Relaxed surfaces of BaAuGa2Ge (I4mm)

Miller indices refer to the conventional cell with roughly a = 4.5 Å, c = 11.2 Å. A slab's termination, or an adsorbate's site, needn't be the most stable one. Unless it was free, the lattice is the bulk crystal's, which may come from another functional.

A (103) slab (3 Au, 3 Ba, 6 Ga and 3 Ge atoms), relaxed in RPBE with the first 5 atoms held:
15
Lattice="4.6563 0 0 -2.3282 8.9503 0 0 0 23.0793" pbc="T T F"
Ga 0 7.033 10.812
Ge 0 4.257 11.07
Ba 2.328 1.654 11.545
Au 2.328 7.882 11.87
Ga 2.328 5.217 12.268
Ga 2.331 1.539 7.981
Ge -0.001 7.854 8.206
Ba 2.328 5.288 8.638
Au 0.003 2.475 9.061
Ga 2.329 8.766 9.268
Ga -0.001 3.274 13.832
Ge 0.001 0.593 14.012
Ba 0.004 6.927 14.405
Au 2.327 4.051 14.621
Ga 2.329 1.521 15.359

A (103) slab (3 Au, 3 Ba, 6 Ga and 3 Ge atoms), relaxed in RPBE with the first 8 atoms held:
15
Lattice="4.6563 0 0 -2.3282 8.9503 0 0 0 23.0793" pbc="T T F"
Ga 2.331 1.539 6.731
Ge -0.001 7.854 6.956
Ba 2.328 5.288 7.388
Au 0.003 2.475 7.811
Ga 2.329 8.766 8.018
Ga 0 7.033 9.562
Ge 0 4.257 9.82
Ba 2.328 1.654 10.295
Au 2.329 7.966 10.69
Ga 2.328 5.312 10.907
Ga -0.001 3.354 12.523
Ge 0 0.686 12.792
Ba 0.003 6.995 13.163
Au 2.326 4.16 13.281
Ga 2.327 1.651 14.112

A (103) slab with H added as an adsorbate (6 Au, 6 Ba, 12 Ga, 6 Ge and 1 H atoms), relaxed in RPBE with the first 16 atoms held:
31
Lattice="2.3282 8.9503 0 -9.3126 0 0 0 0 23.0793" pbc="T T F"
Ga -6.981 1.539 6.731
Ga -2.325 1.539 6.731
Ge -4.658 7.854 6.956
Ge -0.001 7.854 6.956
Ba -6.985 5.288 7.388
Ba -2.328 5.288 7.388
Au -4.654 2.475 7.811
Au 0.003 2.475 7.811
Ga -6.984 8.766 8.018
Ga -2.327 8.766 8.018
Ga -4.656 7.033 9.562
Ga 0 7.033 9.562
Ge -4.656 4.257 9.82
Ge 0 4.257 9.82
Ba -6.984 1.654 10.295
Ba -2.328 1.654 10.295
Au -6.977 7.904 10.67
Au -2.334 7.94 10.674
Ga -6.979 5.217 10.932
Ga -2.339 5.297 10.907
Ga -4.743 3.316 12.541
Ga 0.078 3.323 12.509
Ge -4.635 0.634 12.78
Ge -0.033 0.648 12.767
Au -2.333 4.087 13.22
Ba -4.709 6.993 13.222
Ba 0.042 6.954 13.213
Au -6.99 4.318 13.472
Ga -6.994 1.743 13.939
Ga -2.34 1.595 14.053
H -6.991 5.75 14.463

A (103) slab with H added as an adsorbate (6 Au, 6 Ba, 12 Ga, 6 Ge and 1 H atoms), relaxed in RPBE with the first 16 atoms held:
31
Lattice="2.3282 8.9503 0 -9.3126 0 0 0 0 23.0793" pbc="T T F"
Ga -6.984 1.521 6.471
Ga -2.328 1.521 6.471
Au -6.986 4.051 7.209
Au -2.33 4.051 7.209
Ba -4.653 6.927 7.425
Ba 0.004 6.927 7.425
Ge -4.656 0.593 7.818
Ge 0.001 0.593 7.818
Ga -4.657 3.274 7.998
Ga -0.001 3.274 7.998
Ga -6.984 5.217 9.562
Ga -2.328 5.217 9.562
Au -6.984 7.882 9.959
Au -2.328 7.882 9.959
Ba -6.984 1.654 10.284
Ba -2.328 1.654 10.284
Ge -4.656 4.227 10.633
Ge -0.003 4.277 10.685
Ga -4.66 7.063 10.92
Ga 0.004 7.102 10.963
Ga -6.989 8.735 12.56
Ga -2.317 8.895 12.564
Au -0.004 2.49 12.699
Au -4.632 2.519 13.097
Ba -6.929 5.222 13.201
Ba -2.382 5.298 13.188
Ge -4.657 7.828 13.519
Ge 0.011 7.817 13.581
Ga -7.089 1.474 13.843
Ga -2.205 1.462 13.859
H -4.642 4.001 14.036

A (103) slab with H added as an adsorbate (6 Au, 6 Ba, 12 Ga, 6 Ge and 1 H atoms), relaxed in RPBE with the first 16 atoms held:
31
Lattice="2.3282 8.9503 0 -9.3126 0 0 0 0 23.0793" pbc="T T F"
Ga -6.981 1.539 6.731
Ga -2.325 1.539 6.731
Ge -4.658 7.854 6.956
Ge -0.001 7.854 6.956
Ba -6.985 5.288 7.388
Ba -2.328 5.288 7.388
Au -4.654 2.475 7.811
Au 0.003 2.475 7.811
Ga -6.984 8.766 8.018
Ga -2.327 8.766 8.018
Ga -4.656 7.033 9.562
Ga 0 7.033 9.562
Ge -4.656 4.257 9.82
Ge 0 4.257 9.82
Ba -6.984 1.654 10.295
Ba -2.328 1.654 10.295
Au -6.984 7.911 10.658
Au -2.327 7.942 10.655
Ga -6.983 5.266 10.919
Ga -2.334 5.306 10.878
Ga -4.692 3.282 12.579
Ga 0.016 3.26 12.582
Ge -4.686 0.613 12.741
Ge 0.016 0.585 12.745
Ba -4.652 6.905 13.142
Ba -0.014 6.882 13.127
Au -2.336 4.065 13.185
Au -6.997 4.113 13.303
Ga -2.334 1.49 13.84
Ga -7.002 1.567 14.112
H -2.33 1.119 15.397

A (103) slab with OH added as an adsorbate (6 Au, 6 Ba, 12 Ga, 6 Ge, 1 H and 1 O atoms), relaxed in RPBE with the first 16 atoms held:
32
Lattice="2.3282 8.9503 0 -9.3126 0 0 0 0 23.0793" pbc="T T F"
Ga -6.981 1.539 6.731
Ga -2.325 1.539 6.731
Ge -4.658 7.854 6.956
Ge -0.001 7.854 6.956
Ba -6.985 5.288 7.388
Ba -2.328 5.288 7.388
Au -4.654 2.475 7.811
Au 0.003 2.475 7.811
Ga -6.984 8.766 8.018
Ga -2.327 8.766 8.018
Ga -4.656 7.033 9.562
Ga 0 7.033 9.562
Ge -4.656 4.257 9.82
Ge 0 4.257 9.82
Ba -6.984 1.654 10.295
Ba -2.328 1.654 10.295
Au -6.986 7.97 10.706
Au -2.329 7.952 10.688
Ga -6.99 5.347 10.936
Ga -2.324 5.297 10.882
Ga -4.685 3.398 12.427
Ga 0.03 3.324 12.495
Ge -4.674 0.776 12.711
Ge 0.015 0.662 12.79
Au -2.328 4.065 13.226
Au -6.987 4.22 13.297
Ba -4.454 7.006 13.449
Ba -0.195 6.977 13.43
Ga -2.331 1.61 14.036
Ga -6.988 1.72 14.122
O -2.319 6.635 14.823
H -2.318 6.115 15.641

A (103) slab with OH added as an adsorbate (6 Au, 6 Ba, 12 Ga, 6 Ge, 1 H and 1 O atoms), relaxed in RPBE with the first 16 atoms held:
32
Lattice="2.3282 8.9503 0 -9.3126 0 0 0 0 23.0793" pbc="T T F"
Ga -6.984 1.521 6.471
Ga -2.328 1.521 6.471
Au -6.986 4.051 7.209
Au -2.33 4.051 7.209
Ba -4.653 6.927 7.425
Ba 0.004 6.927 7.425
Ge -4.656 0.593 7.818
Ge 0.001 0.593 7.818
Ga -4.657 3.274 7.998
Ga -0.001 3.274 7.998
Ga -6.984 5.217 9.562
Ga -2.328 5.217 9.562
Au -6.984 7.882 9.959
Au -2.328 7.882 9.959
Ba -6.984 1.654 10.284
Ba -2.328 1.654 10.284
Ge -4.655 4.298 10.693
Ge -0.001 4.287 10.668
Ga -0.002 7.06 10.94
Ga -4.651 7.058 11.005
Ga -2.366 8.743 12.548
Au 0.03 2.377 12.612
Ga -6.923 8.699 12.575
Au -4.69 2.499 12.681
Ba -7.203 5.202 13.537
Ba -2.089 5.216 13.547
Ge -0.002 7.96 13.496
Ge -4.627 7.801 13.648
Ga -2.387 1.557 13.776
Ga -6.926 1.448 13.851
O 0.016 4.676 14.877
H 0.01 3.832 15.358

A (103) slab with OH added as an adsorbate (6 Au, 6 Ba, 12 Ga, 6 Ge, 1 H and 1 O atoms), relaxed in RPBE with the first 16 atoms held:
32
Lattice="2.3282 8.9503 0 -9.3126 0 0 0 0 23.0793" pbc="T T F"
Ga -6.984 1.521 6.471
Ga -2.328 1.521 6.471
Au -6.986 4.051 7.209
Au -2.33 4.051 7.209
Ba -4.653 6.927 7.425
Ba 0.004 6.927 7.425
Ge -4.656 0.593 7.818
Ge 0.001 0.593 7.818
Ga -4.657 3.274 7.998
Ga -0.001 3.274 7.998
Ga -6.984 5.217 9.562
Ga -2.328 5.217 9.562
Au -6.984 7.882 9.959
Au -2.328 7.882 9.959
Ba -6.984 1.654 10.284
Ba -2.328 1.654 10.284
Ge -4.658 4.307 10.686
Ge 0.008 4.308 10.696
Ga -4.667 7.115 11.022
Ga 0.014 7.087 11.008
Au -4.615 2.42 12.58
Au -0.04 2.404 12.585
Ga -6.999 8.673 12.633
Ga -2.313 8.702 12.623
Ba -2.342 5.242 13.158
Ba -6.968 5.142 13.445
Ga -6.973 1.627 13.69
Ge 0 7.75 13.667
Ge -4.649 7.815 13.684
Ga -2.329 1.434 13.777
O -6.983 3.025 15.124
H -7.192 2.734 16.026
